Relaxed structures: Pnma CsPbBr3(010) on F-43m InP(100)

1 cell of CsPbBr3(010) on 4 of InP(100), with [100] along [01-1]; the film is strained by +4.9% and −1.2% in the plane and −1.0% along its normal. The learned potential PET-MAD placed the film on the substrate, for up to three pairs of terminations. DFT then relaxed up to 6 Å on each side of the interface, with the rest of the substrate held and the rest of the film rigid, and the same atoms of each slab alone.

The interface (24 Br, 8 Cs, 32 In, 32 P and 8 Pb atoms), relaxed in r2SCAN+rVV10:
104
Lattice="0 8.3241 0 -8.3241 0 0 0 0 57.6" pbc="T T F"
In -0.001 0.005 6.658
In -4.163 4.167 6.658
P -4.161 1.784 6.863
P 0.001 2.387 6.866
P -8.323 5.946 6.863
P -4.161 6.549 6.866
In -6.242 2.08 8.418
In -2.084 2.08 8.419
In -6.247 6.242 8.419
In -2.08 6.242 8.418
P -6.236 4.16 9.907
P -2.088 4.161 9.907
P -6.25 8.323 9.907
P -2.074 8.322 9.907
In -4.162 0 11.37
In 0 0 11.37
In -4.162 4.162 11.37
In 0 4.162 11.37
P -4.162 2.081 12.842
P 0 2.081 12.842
P -4.162 6.243 12.842
P 0 6.243 12.842
In -6.243 2.081 14.313
In -2.081 2.081 14.313
In -6.243 6.243 14.313
In -2.081 6.243 14.313
P -6.243 0 15.785
P -2.081 0 15.785
P -6.243 4.162 15.785
P -2.081 4.162 15.785
In -4.162 0 17.256
In 0 0 17.256
In -4.162 4.162 17.256
In 0 4.162 17.256
P -4.162 2.081 18.728
P 0 2.081 18.728
P -4.162 6.243 18.728
P 0 6.243 18.728
In -6.243 2.081 20.199
In -2.081 2.081 20.199
In -6.243 6.243 20.199
In -2.081 6.243 20.199
P -6.243 0 21.671
P -2.081 0 21.671
P -6.243 4.162 21.671
P -2.081 4.162 21.671
In -4.162 0 23.142
In 0 0 23.142
In -4.162 4.162 23.142
In 0 4.162 23.142
P -4.176 2.073 24.612
P -0.016 2.089 24.615
P -8.31 6.235 24.612
P -4.145 6.251 24.615
In -2.1 1.963 26.091
In -6.256 2.192 26.087
In -2.062 6.125 26.091
In -6.229 6.354 26.087
P -6.431 0.13 27.583
P -2.234 4.027 27.584
P -6.057 4.293 27.583
P -1.927 8.189 27.583
In -4.183 0.012 28.67
In -8.304 4.174 28.672
Pb -0.026 0.089 29.762
Pb -4.138 4.253 29.762
Br -3.062 1.603 30.534
Br -1.103 5.764 30.536
Br -7.228 2.765 30.714
Br -5.259 6.931 30.714
Br -0.407 0.008 33.31
Br -3.756 4.171 33.311
Cs -4.115 0.483 33.725
Cs -0.025 4.657 33.724
Br -6.671 2.505 35.876
Br -5.812 6.671 35.876
Pb 0 0.003 36.281
Pb -4.162 4.167 36.281
Br -2.507 1.665 36.685
Br -1.649 5.827 36.685
Br -7.728 0.027 39.192
Cs -0.134 3.635 39.19
Br -4.756 4.191 39.191
Cs -4.024 7.8 39.19
Br -2.506 1.665 41.697
Br -1.648 5.828 41.696
Pb -8.323 0.005 42.102
Pb -4.161 4.168 42.101
Br -6.671 2.505 42.506
Br -5.812 6.671 42.505
Cs -4.296 0.535 45.011
Br -3.566 4.142 45.011
Cs -8.188 4.698 45.011
Br -0.594 8.305 45.011
Br -6.601 2.502 47.531
Br -5.879 6.663 47.531
Pb -8.313 0.05 48.028
Pb -4.17 4.217 48.023
Br -2.429 1.791 48.344
Br -1.725 5.952 48.344
Cs -8.241 3.791 50.542
Cs -4.225 7.95 50.538
Br -7.868 0.132 50.91
Br -4.621 4.303 50.904

The strained slab of Pnma CsPbBr3(010) alone (24 Br, 8 Cs and 8 Pb atoms), relaxed in r2SCAN+rVV10:
40
Lattice="0 8.3241 0 -8.3241 0 0 0 0 33.6" pbc="T T F"
Pb -0.007 0.118 6.623
Br -2.153 2.11 6.565
Pb -4.168 4.277 6.625
Br -2.037 6.282 6.604
Br -6.348 2.265 7.175
Br -6.164 6.421 7.175
Cs -4.135 0.257 9.329
Cs -0.034 4.43 9.348
Br -0.46 0.036 9.426
Br -3.715 4.168 9.426
Br -6.676 2.521 12.001
Br -5.817 6.687 12.002
Pb -0.004 0.02 12.406
Pb -4.166 4.183 12.406
Br -2.511 1.682 12.81
Br -1.653 5.844 12.81
Br -7.732 0.044 15.317
Cs -0.138 3.652 15.315
Br -4.76 4.207 15.316
Cs -4.029 7.816 15.315
Br -2.51 1.682 17.822
Br -1.652 5.845 17.821
Pb -0.003 0.022 18.227
Pb -4.165 4.184 18.226
Br -6.676 2.522 18.631
Br -5.816 6.688 18.63
Cs -4.3 0.552 21.136
Br -3.57 4.159 21.136
Cs -8.192 4.714 21.136
Br -0.599 8.322 21.137
Br -6.606 2.518 23.657
Br -5.883 6.679 23.656
Pb -4.175 4.233 24.148
Pb -8.318 0.067 24.153
Br -2.433 1.808 24.469
Br -1.729 5.969 24.469
Cs -8.245 3.807 26.667
Cs -4.229 7.967 26.663
Br -7.873 0.148 27.035
Br -4.625 4.319 27.029

The interface (24 Br, 8 Cs, 32 In, 32 P and 8 Pb atoms), relaxed in r2SCAN+rVV10:
104
Lattice="0 8.3241 0 -8.3241 0 0 0 0 60.48" pbc="T T F"
P -4.158 2.026 6.93
P -8.32 6.188 6.93
In -5.768 2.087 8.753
In -2.56 2.091 8.763
In -1.606 6.25 8.753
In -6.722 6.253 8.763
P -6.248 0.008 10.164
P -2.081 0.005 10.161
P -6.243 4.167 10.161
P -2.086 4.17 10.164
In -0.003 0.025 11.659
In -0.002 4.137 11.655
In -4.165 4.187 11.659
In -4.164 8.3 11.655
P -4.162 2.081 13.124
P 0 2.081 13.124
P -4.162 6.243 13.124
P 0 6.243 13.124
In -6.243 2.081 14.595
In -2.081 2.081 14.595
In -6.243 6.243 14.595
In -2.081 6.243 14.595
P -6.243 0 16.067
P -2.081 0 16.067
P -6.243 4.162 16.067
P -2.081 4.162 16.067
In -4.162 0 17.538
In 0 0 17.538
In -4.162 4.162 17.538
In 0 4.162 17.538
P -4.162 2.081 19.01
P 0 2.081 19.01
P -4.162 6.243 19.01
P 0 6.243 19.01
In -6.243 2.081 20.481
In -2.081 2.081 20.481
In -6.243 6.243 20.481
In -2.081 6.243 20.481
P -6.243 0 21.953
P -2.081 0 21.953
P -6.243 4.162 21.953
P -2.081 4.162 21.953
In -4.162 0 23.424
In 0 0 23.424
In -4.162 4.162 23.424
In 0 4.162 23.424
P -4.162 2.081 24.896
P 0 2.081 24.896
P -4.162 6.243 24.896
P 0 6.243 24.896
In -6.228 2.081 26.367
In -2.099 2.072 26.376
In -2.066 6.245 26.367
In -6.261 6.253 26.375
P -6.177 4.165 27.834
P -2.016 4.162 27.834
P -6.242 0.011 27.866
P -2.08 8.315 27.866
In -8.318 0.285 29.332
In -8.238 3.891 29.289
In -4.075 4.436 29.29
In -4.156 8.042 29.331
Br -4.192 2.087 30.734
Br -0.03 6.24 30.735
P -0.349 2.122 30.982
P -4.511 6.206 30.983
Pb -6.657 1.905 32.854
Pb -2.495 6.437 32.854
Br -0.229 0.112 33.919
Br -4.392 8.232 33.915
Br -6.272 2.796 35.93
Br -2.111 5.559 35.932
Cs -2.568 2.022 36.156
Cs -6.728 6.331 36.16
Br -0.413 0.448 38.436
Br -4.578 7.913 38.437
Pb -6.235 2.101 38.842
Pb -2.075 6.263 38.841
Br -3.735 3.75 39.245
Br -7.897 4.608 39.245
Br -6.259 1.505 41.752
Cs -1.543 2.235 41.751
Cs -5.708 6.125 41.75
Br -2.098 6.857 41.751
Br -3.736 3.749 44.256
Br -7.897 4.607 44.257
Pb -6.237 2.1 44.662
Pb -2.076 6.262 44.662
Br -0.413 0.448 45.066
Br -4.579 7.913 45.065
Cs -2.606 1.964 47.571
Br -6.213 2.695 47.572
Br -2.05 5.667 47.572
Cs -6.767 6.397 47.571
Br -0.409 0.378 50.092
Br -4.571 7.979 50.091
Pb -6.282 2.09 50.588
Pb -2.125 6.271 50.583
Br -3.86 3.826 50.904
Br -8.023 4.53 50.905
Cs -1.699 2.018 53.102
Cs -5.858 6.326 53.098
Br -6.364 1.645 53.47
Br -2.211 6.722 53.464

The interface (24 Br, 8 Cs, 32 In, 32 P and 8 Pb atoms), relaxed in r2SCAN+rVV10:
104
Lattice="0 8.3241 0 -8.3241 0 0 0 0 60.48" pbc="T T F"
In -0.001 0.005 7.872
In -4.163 4.167 7.872
P -4.161 1.784 8.077
P 0.001 2.387 8.079
P -8.323 5.946 8.077
P -4.161 6.549 8.079
In -6.242 2.08 9.632
In -2.084 2.08 9.633
In -6.247 6.242 9.633
In -2.08 6.242 9.632
P -6.236 4.16 11.121
P -2.088 4.161 11.12
P -6.25 8.323 11.12
P -2.074 8.322 11.121
In -4.162 0 12.584
In 0 0 12.584
In -4.162 4.162 12.584
In 0 4.162 12.584
P -4.162 2.081 14.056
P 0 2.081 14.056
P -4.162 6.243 14.056
P 0 6.243 14.056
In -6.243 2.081 15.527
In -2.081 2.081 15.527
In -6.243 6.243 15.527
In -2.081 6.243 15.527
P -6.243 0 16.999
P -2.081 0 16.999
P -6.243 4.162 16.999
P -2.081 4.162 16.999
In -4.162 0 18.47
In 0 0 18.47
In -4.162 4.162 18.47
In 0 4.162 18.47
P -4.162 2.081 19.942
P 0 2.081 19.942
P -4.162 6.243 19.942
P 0 6.243 19.942
In -6.243 2.081 21.413
In -2.081 2.081 21.413
In -6.243 6.243 21.413
In -2.081 6.243 21.413
P -6.243 0 22.884
P -2.081 0 22.884
P -6.243 4.162 22.884
P -2.081 4.162 22.884
In -4.162 0 24.356
In 0 0 24.356
In -4.162 4.162 24.356
In 0 4.162 24.356
P -4.163 2.072 25.826
P -0.002 2.092 25.824
P 0 6.234 25.832
P -4.163 6.251 25.833
In -6.247 2.074 27.304
In -2.082 2.095 27.305
In -2.082 6.241 27.316
In -6.244 6.251 27.318
P -1.777 0.015 28.837
P -5.941 4.149 28.841
P -6.539 0.009 28.875
P -2.376 4.158 28.878
In -8.316 4.215 29.324
In -4.154 8.31 29.311
Br -8.195 4.849 32.1
Br -4.036 7.937 32.127
Cs -0.179 0.153 32.16
Cs -4.351 4.277 32.161
Br -6.42 1.905 34.62
Br -2.252 2.572 34.622
Pb -4.002 0.163 35.028
Pb -8.164 4.318 35.017
Br -5.734 6.056 35.455
Br -1.567 6.753 35.456
Cs -7.698 0.036 37.936
Br -4.089 0.768 37.937
Br -8.249 3.74 37.938
Cs -3.534 4.47 37.936
Br -5.726 5.984 40.442
Br -1.563 6.842 40.443
Pb -4.066 0.173 40.847
Pb -8.227 4.335 40.848
Br -6.569 1.824 41.251
Br -2.403 2.683 41.252
Cs -0.433 0.308 43.757
Cs -4.596 4.199 43.757
Br -8.203 4.93 43.758
Br -4.04 7.902 43.757
Br -6.569 1.824 46.263
Br -2.403 2.683 46.262
Pb -4.065 0.174 46.667
Pb -8.226 4.336 46.667
Br -5.725 5.985 47.071
Br -1.563 6.843 47.071
Br -4.069 0.717 49.644
Br -8.235 3.781 49.646
Cs -7.843 0.112 49.664
Cs -3.685 4.384 49.667
Br -5.881 6.222 51.875
Br -1.717 6.609 51.879
Pb -3.989 0.202 52.441
Pb -8.151 4.31 52.438
Br -6.365 1.95 52.599
Br -2.208 2.556 52.605

The strained slab of Pnma CsPbBr3(010) alone (24 Br, 8 Cs and 8 Pb atoms), relaxed in r2SCAN+rVV10:
40
Lattice="0 8.3241 0 -8.3241 0 0 0 0 33.6" pbc="T T F"
Br -8.079 4.816 6.533
Br -3.919 8.042 6.531
Cs -0.26 0.077 6.969
Cs -4.422 4.457 6.969
Br -6.409 1.947 9.089
Br -2.244 2.584 9.084
Pb -4.021 0.178 9.42
Pb -8.181 4.355 9.424
Br -5.77 6.106 9.923
Br -1.607 6.745 9.921
Cs -7.695 0.047 12.412
Br -4.085 0.778 12.412
Br -8.246 3.75 12.413
Cs -3.53 4.48 12.412
Br -5.723 5.994 14.918
Br -1.56 6.852 14.918
Pb -4.062 0.183 15.323
Pb -8.224 4.345 15.323
Br -6.566 1.834 15.726
Br -2.4 2.694 15.727
Cs -0.43 0.318 18.232
Cs -4.593 4.21 18.232
Br -8.2 4.941 18.233
Br -4.037 7.912 18.233
Br -6.565 1.835 20.738
Br -2.399 2.693 20.738
Pb -4.061 0.184 21.142
Pb -8.222 4.346 21.143
Br -5.722 5.995 21.547
Br -1.56 6.853 21.547
Cs -7.839 0.122 24.139
Br -4.066 0.727 24.12
Br -8.232 3.791 24.121
Cs -3.681 4.394 24.142
Br -5.878 6.232 26.351
Br -1.714 6.62 26.354
Pb -3.986 0.212 26.916
Pb -8.148 4.32 26.913
Br -6.362 1.961 27.074
Br -2.204 2.566 27.081
